Relaxed structures from a DFT study of an adlayer of atomic H on Ir(111)

They can include metastable forms and reference structures, such as a clean host or a free molecule. Learned potentials proposed many of the starting structures, and made any amorphous part.

A slab (H22Ir96), relaxed in rev-vdW-DF2 with the first 64 atoms held:
118
Lattice="10.9144 0 0 -5.4572 9.4522 0 0 0 25" pbc="T T F"
Ir 1.364 0.788 6
Ir 4.093 0.788 6
Ir 6.822 0.788 6
Ir 9.55 0.788 6
Ir 0 3.151 6
Ir 2.729 3.151 6
Ir 5.457 3.151 6
Ir 8.186 3.151 6
Ir -1.364 5.514 6
Ir 1.364 5.514 6
Ir 4.093 5.514 6
Ir 6.822 5.514 6
Ir -2.729 7.877 6
Ir 0 7.877 6
Ir 2.729 7.877 6
Ir 5.457 7.877 6
Ir 0 0 8.228
Ir 2.729 0 8.228
Ir 5.457 0 8.228
Ir 8.186 0 8.228
Ir -1.364 2.363 8.228
Ir 1.364 2.363 8.228
Ir 4.093 2.363 8.228
Ir 6.822 2.363 8.228
Ir -2.729 4.726 8.228
Ir 0 4.726 8.228
Ir 2.729 4.726 8.228
Ir 5.457 4.726 8.228
Ir -4.093 7.089 8.228
Ir -1.364 7.089 8.228
Ir 1.364 7.089 8.228
Ir 4.093 7.089 8.228
Ir 0 1.575 10.456
Ir 2.729 1.575 10.456
Ir 5.457 1.575 10.456
Ir 8.186 1.575 10.456
Ir -1.364 3.938 10.456
Ir 1.364 3.938 10.456
Ir 4.093 3.938 10.456
Ir 6.822 3.938 10.456
Ir -2.729 6.301 10.456
Ir 0 6.301 10.456
Ir 2.729 6.301 10.456
Ir 5.457 6.301 10.456
Ir -4.093 8.665 10.456
Ir -1.364 8.665 10.456
Ir 1.364 8.665 10.456
Ir 4.093 8.665 10.456
Ir 1.364 0.788 12.684
Ir 4.093 0.788 12.684
Ir 6.822 0.788 12.684
Ir 9.55 0.788 12.684
Ir 0 3.151 12.684
Ir 2.729 3.151 12.684
Ir 5.457 3.151 12.684
Ir 8.186 3.151 12.684
Ir -1.364 5.514 12.684
Ir 1.364 5.514 12.684
Ir 4.093 5.514 12.684
Ir 6.822 5.514 12.684
Ir -2.729 7.877 12.684
Ir 0 7.877 12.684
Ir 2.729 7.877 12.684
Ir 5.457 7.877 12.684
Ir 0.002 -0.001 14.87
Ir -1.359 2.368 14.921
Ir 1.371 2.367 14.919
Ir 4.101 2.361 14.922
Ir 6.827 2.362 14.924
Ir 0.002 4.719 14.904
Ir 2.732 4.72 14.906
Ir 5.46 4.722 14.912
Ir 8.188 4.719 14.909
Ir -4.082 7.079 14.908
Ir -1.351 7.084 14.925
Ir 1.365 7.084 14.924
Ir 4.092 7.078 14.908
Ir 0.002 9.446 14.91
Ir 2.721 9.448 14.887
Ir -2.717 9.45 14.888
Ir 0.018 1.511 17.147
Ir 2.729 1.524 17.142
Ir 5.473 1.535 17.139
Ir 8.218 1.522 17.139
Ir 0.014 6.264 17.138
Ir -4.098 8.686 17.069
Ir 4.117 8.686 17.067
Ir -1.354 3.977 17.208
Ir 1.368 3.977 17.196
Ir 4.097 3.98 17.195
Ir 6.831 3.981 17.205
Ir -2.72 6.274 17.152
Ir 2.749 6.273 17.159
Ir 5.471 6.284 17.177
Ir -1.37 8.71 17.227
Ir 1.39 8.707 17.222
H -0.042 3.033 18.107
H 2.703 3.061 18.095
H 5.441 3.08 18.092
H 8.158 3.056 18.098
H -2.747 7.839 18.105
H -0.019 7.804 18.101
H 2.719 7.829 18.11
H 5.446 7.87 18.118
H 0.053 1.204 18.718
H 2.687 1.297 18.725
H 8.317 1.283 18.718
H 5.497 1.365 18.729
H -2.672 6.074 18.736
H 0.038 6.082 18.727
H 2.748 6.071 18.744
H -1.353 4.241 18.778
H 1.363 4.235 18.769
H 4.092 4.232 18.768
H 6.833 4.237 18.777
H 5.494 6.062 18.757
H -1.353 8.99 18.794
H 1.376 8.989 18.789

A slab (H22Ir96), relaxed in rev-vdW-DF2 with the first 64 atoms held:
118
Lattice="10.9144 0 0 -5.4572 9.4522 0 0 0 25" pbc="T T F"
Ir 1.364 0.788 6
Ir 4.093 0.788 6
Ir 6.822 0.788 6
Ir 9.55 0.788 6
Ir 0 3.151 6
Ir 2.729 3.151 6
Ir 5.457 3.151 6
Ir 8.186 3.151 6
Ir -1.364 5.514 6
Ir 1.364 5.514 6
Ir 4.093 5.514 6
Ir 6.822 5.514 6
Ir -2.729 7.877 6
Ir 0 7.877 6
Ir 2.729 7.877 6
Ir 5.457 7.877 6
Ir 0 0 8.228
Ir 2.729 0 8.228
Ir 5.457 0 8.228
Ir 8.186 0 8.228
Ir -1.364 2.363 8.228
Ir 1.364 2.363 8.228
Ir 4.093 2.363 8.228
Ir 6.822 2.363 8.228
Ir -2.729 4.726 8.228
Ir 0 4.726 8.228
Ir 2.729 4.726 8.228
Ir 5.457 4.726 8.228
Ir -4.093 7.089 8.228
Ir -1.364 7.089 8.228
Ir 1.364 7.089 8.228
Ir 4.093 7.089 8.228
Ir 0 1.575 10.456
Ir 2.729 1.575 10.456
Ir 5.457 1.575 10.456
Ir 8.186 1.575 10.456
Ir -1.364 3.938 10.456
Ir 1.364 3.938 10.456
Ir 4.093 3.938 10.456
Ir 6.822 3.938 10.456
Ir -2.729 6.301 10.456
Ir 0 6.301 10.456
Ir 2.729 6.301 10.456
Ir 5.457 6.301 10.456
Ir -4.093 8.665 10.456
Ir -1.364 8.665 10.456
Ir 1.364 8.665 10.456
Ir 4.093 8.665 10.456
Ir 1.364 0.788 12.684
Ir 4.093 0.788 12.684
Ir 6.822 0.788 12.684
Ir 9.55 0.788 12.684
Ir 0 3.151 12.684
Ir 2.729 3.151 12.684
Ir 5.457 3.151 12.684
Ir 8.186 3.151 12.684
Ir -1.364 5.514 12.684
Ir 1.364 5.514 12.684
Ir 4.093 5.514 12.684
Ir 6.822 5.514 12.684
Ir -2.729 7.877 12.684
Ir 0 7.877 12.684
Ir 2.729 7.877 12.684
Ir 5.457 7.877 12.684
Ir -1.355 2.36 14.916
Ir 1.372 2.362 14.924
Ir 4.099 2.366 14.922
Ir 6.829 2.36 14.914
Ir -2.724 4.724 14.897
Ir 0.004 4.721 14.911
Ir 2.732 4.721 14.906
Ir 5.462 4.719 14.909
Ir -1.358 7.083 14.908
Ir 1.379 7.083 14.925
Ir 4.101 7.088 14.926
Ir 6.822 7.084 14.926
Ir -5.452 9.445 14.909
Ir -2.733 9.447 14.889
Ir 0.009 9.448 14.887
Ir 2.731 9.446 14.913
Ir 0.007 1.544 17.141
Ir 2.76 1.525 17.137
Ir 5.471 1.533 17.149
Ir 8.197 1.578 17.099
Ir 6.863 3.942 17.137
Ir -1.39 3.952 17.148
Ir 2.746 6.266 17.135
Ir 5.482 6.258 17.14
Ir -1.353 8.685 17.064
Ir 1.373 3.981 17.205
Ir 4.106 3.982 17.212
Ir -2.705 6.258 17.163
Ir 0.003 6.272 17.155
Ir -4.069 8.707 17.226
Ir 1.361 8.716 17.233
Ir 4.096 8.718 17.207
H -0.021 3.119 18.08
H 2.707 3.055 18.101
H 5.439 3.097 18.09
H -2.771 7.801 18.119
H -0.014 7.835 18.115
H 2.698 7.806 18.102
H 5.443 7.804 18.098
H 2.855 1.28 18.716
H 5.429 1.309 18.731
H 0.036 1.375 18.731
H 8.211 1.644 18.698
H -1.564 4.014 18.733
H 7.043 3.988 18.723
H -2.7 6.035 18.744
H 0.014 6.033 18.735
H 5.553 6.04 18.723
H 2.772 6.09 18.725
H 1.369 4.247 18.776
H 4.114 4.256 18.78
H -4.084 8.999 18.79
H 1.401 9.034 18.791
H 4.079 9.013 18.772

A slab (H22Ir96), relaxed in rev-vdW-DF2 with the first 64 atoms held:
118
Lattice="10.9144 0 0 -5.4572 9.4522 0 0 0 25" pbc="T T F"
Ir 1.364 0.788 6
Ir 4.093 0.788 6
Ir 6.822 0.788 6
Ir 9.55 0.788 6
Ir 0 3.151 6
Ir 2.729 3.151 6
Ir 5.457 3.151 6
Ir 8.186 3.151 6
Ir -1.364 5.514 6
Ir 1.364 5.514 6
Ir 4.093 5.514 6
Ir 6.822 5.514 6
Ir -2.729 7.877 6
Ir 0 7.877 6
Ir 2.729 7.877 6
Ir 5.457 7.877 6
Ir 0 0 8.228
Ir 2.729 0 8.228
Ir 5.457 0 8.228
Ir 8.186 0 8.228
Ir -1.364 2.363 8.228
Ir 1.364 2.363 8.228
Ir 4.093 2.363 8.228
Ir 6.822 2.363 8.228
Ir -2.729 4.726 8.228
Ir 0 4.726 8.228
Ir 2.729 4.726 8.228
Ir 5.457 4.726 8.228
Ir -4.093 7.089 8.228
Ir -1.364 7.089 8.228
Ir 1.364 7.089 8.228
Ir 4.093 7.089 8.228
Ir 0 1.575 10.456
Ir 2.729 1.575 10.456
Ir 5.457 1.575 10.456
Ir 8.186 1.575 10.456
Ir -1.364 3.938 10.456
Ir 1.364 3.938 10.456
Ir 4.093 3.938 10.456
Ir 6.822 3.938 10.456
Ir -2.729 6.301 10.456
Ir 0 6.301 10.456
Ir 2.729 6.301 10.456
Ir 5.457 6.301 10.456
Ir -4.093 8.665 10.456
Ir -1.364 8.665 10.456
Ir 1.364 8.665 10.456
Ir 4.093 8.665 10.456
Ir 1.364 0.788 12.684
Ir 4.093 0.788 12.684
Ir 6.822 0.788 12.684
Ir 9.55 0.788 12.684
Ir 0 3.151 12.684
Ir 2.729 3.151 12.684
Ir 5.457 3.151 12.684
Ir 8.186 3.151 12.684
Ir -1.364 5.514 12.684
Ir 1.364 5.514 12.684
Ir 4.093 5.514 12.684
Ir 6.822 5.514 12.684
Ir -2.729 7.877 12.684
Ir 0 7.877 12.684
Ir 2.729 7.877 12.684
Ir 5.457 7.877 12.684
Ir 2.731 -0.001 14.87
Ir -1.358 2.362 14.923
Ir 1.37 2.368 14.921
Ir 4.1 2.367 14.919
Ir 6.83 2.361 14.922
Ir -2.726 4.722 14.912
Ir 0.002 4.719 14.909
Ir 2.731 4.719 14.904
Ir 5.46 4.72 14.906
Ir -1.353 7.078 14.908
Ir 1.378 7.084 14.925
Ir 4.094 7.083 14.924
Ir 6.821 7.078 14.908
Ir 2.731 9.446 14.91
Ir 5.45 9.448 14.887
Ir 0.012 9.45 14.888
Ir 0.033 1.522 17.139
Ir 2.747 1.511 17.147
Ir 5.458 1.523 17.142
Ir 8.202 1.535 17.138
Ir 2.743 6.263 17.137
Ir -4.068 8.685 17.067
Ir -1.369 8.686 17.07
Ir -1.354 3.98 17.205
Ir 1.375 3.976 17.208
Ir 4.097 3.977 17.196
Ir 6.826 3.98 17.195
Ir -2.715 6.283 17.176
Ir 0.009 6.274 17.151
Ir 5.478 6.272 17.159
Ir 1.359 8.71 17.226
Ir 4.119 8.707 17.223
H 2.687 3.031 18.107
H -0.027 3.055 18.098
H 5.432 3.061 18.094
H 8.172 3.079 18.092
H -0.019 7.839 18.104
H 2.71 7.804 18.101
H 5.446 7.828 18.11
H -2.738 7.87 18.118
H 2.782 1.203 18.718
H 0.132 1.283 18.718
H 5.416 1.297 18.724
H 8.226 1.365 18.728
H 0.058 6.074 18.736
H 2.768 6.082 18.726
H 5.476 6.071 18.743
H -1.353 4.237 18.777
H 1.376 4.241 18.778
H 4.092 4.234 18.769
H 6.82 4.231 18.769
H -2.693 6.062 18.756
H 1.375 8.991 18.793
H 4.105 8.99 18.79

A slab (H22Ir96), relaxed in rev-vdW-DF2 with the first 64 atoms held:
118
Lattice="10.9144 0 0 -5.4572 9.4522 0 0 0 25" pbc="T T F"
Ir 1.364 0.788 6
Ir 4.093 0.788 6
Ir 6.822 0.788 6
Ir 9.55 0.788 6
Ir 0 3.151 6
Ir 2.729 3.151 6
Ir 5.457 3.151 6
Ir 8.186 3.151 6
Ir -1.364 5.514 6
Ir 1.364 5.514 6
Ir 4.093 5.514 6
Ir 6.822 5.514 6
Ir -2.729 7.877 6
Ir 0 7.877 6
Ir 2.729 7.877 6
Ir 5.457 7.877 6
Ir 0 0 8.228
Ir 2.729 0 8.228
Ir 5.457 0 8.228
Ir 8.186 0 8.228
Ir -1.364 2.363 8.228
Ir 1.364 2.363 8.228
Ir 4.093 2.363 8.228
Ir 6.822 2.363 8.228
Ir -2.729 4.726 8.228
Ir 0 4.726 8.228
Ir 2.729 4.726 8.228
Ir 5.457 4.726 8.228
Ir -4.093 7.089 8.228
Ir -1.364 7.089 8.228
Ir 1.364 7.089 8.228
Ir 4.093 7.089 8.228
Ir 0 1.575 10.456
Ir 2.729 1.575 10.456
Ir 5.457 1.575 10.456
Ir 8.186 1.575 10.456
Ir -1.364 3.938 10.456
Ir 1.364 3.938 10.456
Ir 4.093 3.938 10.456
Ir 6.822 3.938 10.456
Ir -2.729 6.301 10.456
Ir 0 6.301 10.456
Ir 2.729 6.301 10.456
Ir 5.457 6.301 10.456
Ir -4.093 8.665 10.456
Ir -1.364 8.665 10.456
Ir 1.364 8.665 10.456
Ir 4.093 8.665 10.456
Ir 1.364 0.788 12.684
Ir 4.093 0.788 12.684
Ir 6.822 0.788 12.684
Ir 9.55 0.788 12.684
Ir 0 3.151 12.684
Ir 2.729 3.151 12.684
Ir 5.457 3.151 12.684
Ir 8.186 3.151 12.684
Ir -1.364 5.514 12.684
Ir 1.364 5.514 12.684
Ir 4.093 5.514 12.684
Ir 6.822 5.514 12.684
Ir -2.729 7.877 12.684
Ir 0 7.877 12.684
Ir 2.729 7.877 12.684
Ir 5.457 7.877 12.684
Ir 0.002 0.002 14.919
Ir 8.197 0.006 14.89
Ir 1.369 2.359 14.918
Ir 4.099 2.365 14.923
Ir 6.829 2.365 14.924
Ir 9.549 2.361 14.919
Ir 0.004 4.721 14.896
Ir 2.732 4.72 14.91
Ir 5.464 4.719 14.914
Ir 8.187 4.714 14.908
Ir -4.084 7.088 14.925
Ir -1.365 7.087 14.924
Ir 1.365 7.08 14.899
Ir 4.108 7.081 14.913
Ir -2.727 9.447 14.908
Ir 0.001 9.445 14.893
Ir 1.385 8.658 17.044
Ir 2.737 1.544 17.134
Ir 5.472 1.527 17.119
Ir -1.342 3.963 17.087
Ir 1.337 3.963 17.146
Ir -2.703 6.256 17.137
Ir 2.725 6.313 17.104
Ir 5.463 6.272 17.139
Ir 4.045 8.655 17.137
Ir 0.035 1.574 17.171
Ir 4.083 4 17.212
Ir 6.843 3.982 17.247
Ir 0.033 6.265 17.18
Ir -4.09 8.709 17.212
Ir -1.34 8.708 17.236
Ir 8.173 1.521 17.297
H 2.715 3.123 18.082
H 5.399 3.098 18.093
H -2.751 7.793 18.102
H -0.072 7.787 18.137
H 5.442 7.861 18.081
H 9.587 1.668 18.292
H 7.685 2.851 18.309
H 5.493 1.306 18.704
H 2.795 1.376 18.722
H 0.355 1.615 18.736
H -1.262 3.988 18.687
H 1.161 4.041 18.731
H -2.611 6.05 18.72
H 5.486 6.108 18.729
H 2.707 6.351 18.705
H 3.818 8.659 18.721
H 7.859 1.055 18.785
H 4.049 4.328 18.77
H 6.869 4.349 18.795
H 0.032 6.014 18.755
H -4.109 8.986 18.781
H -1.36 8.994 18.801

A slab (H22Ir96), relaxed in rev-vdW-DF2 with the first 64 atoms held:
118
Lattice="10.9144 0 0 -5.4572 9.4522 0 0 0 25" pbc="T T F"
Ir 1.364 0.788 6
Ir 4.093 0.788 6
Ir 6.822 0.788 6
Ir 9.55 0.788 6
Ir 0 3.151 6
Ir 2.729 3.151 6
Ir 5.457 3.151 6
Ir 8.186 3.151 6
Ir -1.364 5.514 6
Ir 1.364 5.514 6
Ir 4.093 5.514 6
Ir 6.822 5.514 6
Ir -2.729 7.877 6
Ir 0 7.877 6
Ir 2.729 7.877 6
Ir 5.457 7.877 6
Ir 0 0 8.228
Ir 2.729 0 8.228
Ir 5.457 0 8.228
Ir 8.186 0 8.228
Ir -1.364 2.363 8.228
Ir 1.364 2.363 8.228
Ir 4.093 2.363 8.228
Ir 6.822 2.363 8.228
Ir -2.729 4.726 8.228
Ir 0 4.726 8.228
Ir 2.729 4.726 8.228
Ir 5.457 4.726 8.228
Ir -4.093 7.089 8.228
Ir -1.364 7.089 8.228
Ir 1.364 7.089 8.228
Ir 4.093 7.089 8.228
Ir 0 1.575 10.456
Ir 2.729 1.575 10.456
Ir 5.457 1.575 10.456
Ir 8.186 1.575 10.456
Ir -1.364 3.938 10.456
Ir 1.364 3.938 10.456
Ir 4.093 3.938 10.456
Ir 6.822 3.938 10.456
Ir -2.729 6.301 10.456
Ir 0 6.301 10.456
Ir 2.729 6.301 10.456
Ir 5.457 6.301 10.456
Ir -4.093 8.664 10.456
Ir -1.364 8.664 10.456
Ir 1.364 8.664 10.456
Ir 4.093 8.664 10.456
Ir 1.364 0.788 12.684
Ir 4.093 0.788 12.684
Ir 6.822 0.788 12.684
Ir 9.55 0.788 12.684
Ir 0 3.151 12.684
Ir 2.729 3.151 12.684
Ir 5.457 3.151 12.684
Ir 8.186 3.151 12.684
Ir -1.364 5.514 12.684
Ir 1.364 5.514 12.684
Ir 4.093 5.514 12.684
Ir 6.822 5.514 12.684
Ir -2.729 7.877 12.684
Ir 0 7.877 12.684
Ir 2.729 7.877 12.684
Ir 5.457 7.877 12.684
Ir 0.006 -0.001 14.899
Ir 2.733 0 14.898
Ir -1.357 2.364 14.927
Ir 1.372 2.365 14.927
Ir 4.102 2.363 14.925
Ir 6.831 2.363 14.926
Ir -2.724 4.722 14.912
Ir 0.005 4.721 14.911
Ir 2.731 4.721 14.91
Ir 5.46 4.722 14.911
Ir -4.086 7.087 14.908
Ir -1.355 7.089 14.917
Ir 1.372 7.089 14.926
Ir 4.097 7.087 14.918
Ir 2.734 9.449 14.91
Ir 0.005 9.451 14.909
Ir 0.023 1.521 17.146
Ir 2.742 1.525 17.145
Ir 5.467 1.54 17.137
Ir 8.214 1.537 17.138
Ir -2.729 6.316 17.101
Ir 0.002 6.278 17.141
Ir 2.752 6.277 17.144
Ir 5.479 6.314 17.102
Ir -4.082 8.659 17.1
Ir -1.396 8.681 17.147
Ir 4.145 8.674 17.142
Ir -1.365 3.995 17.205
Ir 1.369 3.984 17.201
Ir 4.103 3.99 17.203
Ir 6.827 4 17.207
Ir 1.374 8.715 17.21
H -0.039 3.07 18.094
H 2.694 3.075 18.097
H 5.428 3.088 18.1
H 8.155 3.083 18.098
H 2.728 7.846 18.086
H -0.022 7.85 18.084
H 0.087 1.295 18.727
H 2.751 1.305 18.728
H 5.459 1.329 18.723
H 8.292 1.319 18.721
H 0.034 6.101 18.729
H 2.768 6.099 18.732
H -2.699 6.375 18.7
H 5.487 6.373 18.701
H -4.063 8.597 18.697
H -1.6 8.746 18.728
H 4.369 8.723 18.722
H -1.381 4.298 18.769
H 1.367 4.255 18.771
H 4.115 4.29 18.767
H 6.827 4.333 18.765
H 1.379 8.994 18.778

A slab (H22Ir96), relaxed in rev-vdW-DF2 with the first 64 atoms held:
118
Lattice="10.9144 0 0 -5.4572 9.4522 0 0 0 25" pbc="T T F"
Ir 1.364 0.788 6
Ir 4.093 0.788 6
Ir 6.822 0.788 6
Ir 9.55 0.788 6
Ir 0 3.151 6
Ir 2.729 3.151 6
Ir 5.457 3.151 6
Ir 8.186 3.151 6
Ir -1.364 5.514 6
Ir 1.364 5.514 6
Ir 4.093 5.514 6
Ir 6.822 5.514 6
Ir -2.729 7.877 6
Ir 0 7.877 6
Ir 2.729 7.877 6
Ir 5.457 7.877 6
Ir 0 0 8.228
Ir 2.729 0 8.228
Ir 5.457 0 8.228
Ir 8.186 0 8.228
Ir -1.364 2.363 8.228
Ir 1.364 2.363 8.228
Ir 4.093 2.363 8.228
Ir 6.822 2.363 8.228
Ir -2.729 4.726 8.228
Ir 0 4.726 8.228
Ir 2.729 4.726 8.228
Ir 5.457 4.726 8.228
Ir -4.093 7.089 8.228
Ir -1.364 7.089 8.228
Ir 1.364 7.089 8.228
Ir 4.093 7.089 8.228
Ir 0 1.575 10.456
Ir 2.729 1.575 10.456
Ir 5.457 1.575 10.456
Ir 8.186 1.575 10.456
Ir -1.364 3.938 10.456
Ir 1.364 3.938 10.456
Ir 4.093 3.938 10.456
Ir 6.822 3.938 10.456
Ir -2.729 6.301 10.456
Ir 0 6.301 10.456
Ir 2.729 6.301 10.456
Ir 5.457 6.301 10.456
Ir -4.093 8.664 10.456
Ir -1.364 8.664 10.456
Ir 1.364 8.664 10.456
Ir 4.093 8.664 10.456
Ir 1.364 0.788 12.684
Ir 4.093 0.788 12.684
Ir 6.822 0.788 12.684
Ir 9.55 0.788 12.684
Ir 0 3.151 12.684
Ir 2.729 3.151 12.684
Ir 5.457 3.151 12.684
Ir 8.186 3.151 12.684
Ir -1.364 5.514 12.684
Ir 1.364 5.514 12.684
Ir 4.093 5.514 12.684
Ir 6.822 5.514 12.684
Ir -2.729 7.877 12.684
Ir 0 7.877 12.684
Ir 2.729 7.877 12.684
Ir 5.457 7.877 12.684
Ir -1.352 2.358 14.911
Ir 1.372 2.357 14.911
Ir 4.106 2.358 14.911
Ir 6.829 2.357 14.911
Ir -2.722 4.721 14.92
Ir 0.008 4.717 14.919
Ir 2.736 4.721 14.92
Ir 5.465 4.717 14.919
Ir -4.087 7.078 14.918
Ir -1.352 7.078 14.918
Ir 1.371 7.078 14.918
Ir 4.105 7.078 14.918
Ir -5.45 9.444 14.91
Ir -2.721 9.448 14.913
Ir 0.007 9.444 14.91
Ir 2.736 9.448 14.913
Ir 0.015 1.595 17.145
Ir 2.742 1.562 17.097
Ir 5.472 1.595 17.145
Ir 8.199 1.562 17.097
Ir -1.345 3.879 17.196
Ir 1.388 3.877 17.194
Ir 4.113 3.878 17.196
Ir 6.845 3.877 17.194
Ir -2.719 6.344 17.151
Ir 0.008 6.345 17.15
Ir 2.739 6.344 17.151
Ir 5.465 6.345 17.15
Ir -4.039 8.64 17.155
Ir -1.387 8.644 17.151
Ir 1.418 8.64 17.155
Ir 4.07 8.643 17.151
H -2.654 4.817 18.086
H 0.077 4.832 18.09
H 2.803 4.817 18.086
H 5.534 4.831 18.09
H -5.427 9.438 18.054
H 0.03 9.437 18.054
H 2.765 1.49 18.695
H 8.222 1.49 18.695
H 0.034 1.74 18.736
H 5.491 1.74 18.736
H -2.714 6.535 18.738
H 2.744 6.536 18.738
H 0.012 6.595 18.729
H 5.471 6.595 18.729
H -3.872 8.568 18.741
H -1.525 8.572 18.74
H 1.586 8.568 18.741
H 3.933 8.571 18.741
H -1.334 3.6 18.766
H 1.426 3.594 18.764
H 4.124 3.599 18.766
H 6.883 3.594 18.764

A slab (H22Ir96), relaxed in rev-vdW-DF2 with the first 64 atoms held:
118
Lattice="10.9144 0 0 -5.4572 9.4522 0 0 0 25" pbc="T T F"
Ir 1.364 0.788 6
Ir 4.093 0.788 6
Ir 6.822 0.788 6
Ir 9.55 0.788 6
Ir 0 3.151 6
Ir 2.729 3.151 6
Ir 5.457 3.151 6
Ir 8.186 3.151 6
Ir -1.364 5.514 6
Ir 1.364 5.514 6
Ir 4.093 5.514 6
Ir 6.822 5.514 6
Ir -2.729 7.877 6
Ir 0 7.877 6
Ir 2.729 7.877 6
Ir 5.457 7.877 6
Ir 0 0 8.228
Ir 2.729 0 8.228
Ir 5.457 0 8.228
Ir 8.186 0 8.228
Ir -1.364 2.363 8.228
Ir 1.364 2.363 8.228
Ir 4.093 2.363 8.228
Ir 6.822 2.363 8.228
Ir -2.729 4.726 8.228
Ir 0 4.726 8.228
Ir 2.729 4.726 8.228
Ir 5.457 4.726 8.228
Ir -4.093 7.089 8.228
Ir -1.364 7.089 8.228
Ir 1.364 7.089 8.228
Ir 4.093 7.089 8.228
Ir 0 1.575 10.456
Ir 2.729 1.575 10.456
Ir 5.457 1.575 10.456
Ir 8.186 1.575 10.456
Ir -1.364 3.938 10.456
Ir 1.364 3.938 10.456
Ir 4.093 3.938 10.456
Ir 6.822 3.938 10.456
Ir -2.729 6.301 10.456
Ir 0 6.301 10.456
Ir 2.729 6.301 10.456
Ir 5.457 6.301 10.456
Ir -4.093 8.664 10.456
Ir -1.364 8.664 10.456
Ir 1.364 8.664 10.456
Ir 4.093 8.664 10.456
Ir 1.364 0.788 12.684
Ir 4.093 0.788 12.684
Ir 6.822 0.788 12.684
Ir 9.55 0.788 12.684
Ir 0 3.151 12.684
Ir 2.729 3.151 12.684
Ir 5.457 3.151 12.684
Ir 8.186 3.151 12.684
Ir -1.364 5.514 12.684
Ir 1.364 5.514 12.684
Ir 4.093 5.514 12.684
Ir 6.822 5.514 12.684
Ir -2.729 7.877 12.684
Ir 0 7.877 12.684
Ir 2.729 7.877 12.684
Ir 5.457 7.877 12.684
Ir -1.352 2.361 14.916
Ir 1.375 2.361 14.927
Ir 4.1 2.362 14.927
Ir 6.829 2.359 14.919
Ir -2.724 4.723 14.897
Ir 0.006 4.721 14.913
Ir 2.735 4.721 14.909
Ir 5.463 4.719 14.913
Ir -4.086 7.088 14.927
Ir -1.357 7.085 14.919
Ir 1.377 7.087 14.916
Ir 4.104 7.087 14.927
Ir -5.45 9.447 14.909
Ir -2.723 9.445 14.913
Ir 0.004 9.449 14.897
Ir 2.735 9.448 14.913
Ir 0.007 1.548 17.14
Ir 2.756 1.534 17.139
Ir 8.197 1.577 17.101
Ir 6.866 3.944 17.142
Ir 0.011 6.303 17.101
Ir 2.736 6.274 17.14
Ir 5.485 6.26 17.139
Ir -1.32 8.669 17.142
Ir 1.341 8.681 17.15
Ir 5.485 1.53 17.153
Ir -1.388 3.955 17.15
Ir 1.366 3.994 17.214
Ir 4.104 3.982 17.206
Ir -2.701 6.256 17.153
Ir -4.081 8.708 17.206
Ir 4.095 8.72 17.214
H -0.014 3.129 18.086
H 2.701 3.074 18.103
H 5.441 3.1 18.088
H -2.745 7.827 18.088
H 5.43 7.8 18.103
H 2.713 7.855 18.086
H 2.832 1.311 18.721
H 5.511 1.333 18.737
H 0.045 1.377 18.729
H 8.195 1.608 18.702
H -1.549 4.041 18.735
H 7.055 3.989 18.727
H 5.56 6.037 18.721
H -2.674 6.059 18.737
H 2.774 6.104 18.729
H 0.009 6.334 18.702
H -1.131 8.715 18.726
H 1.18 8.768 18.735
H 1.342 4.305 18.775
H 4.115 4.259 18.775
H -4.07 8.985 18.775
H 4.071 9.031 18.775
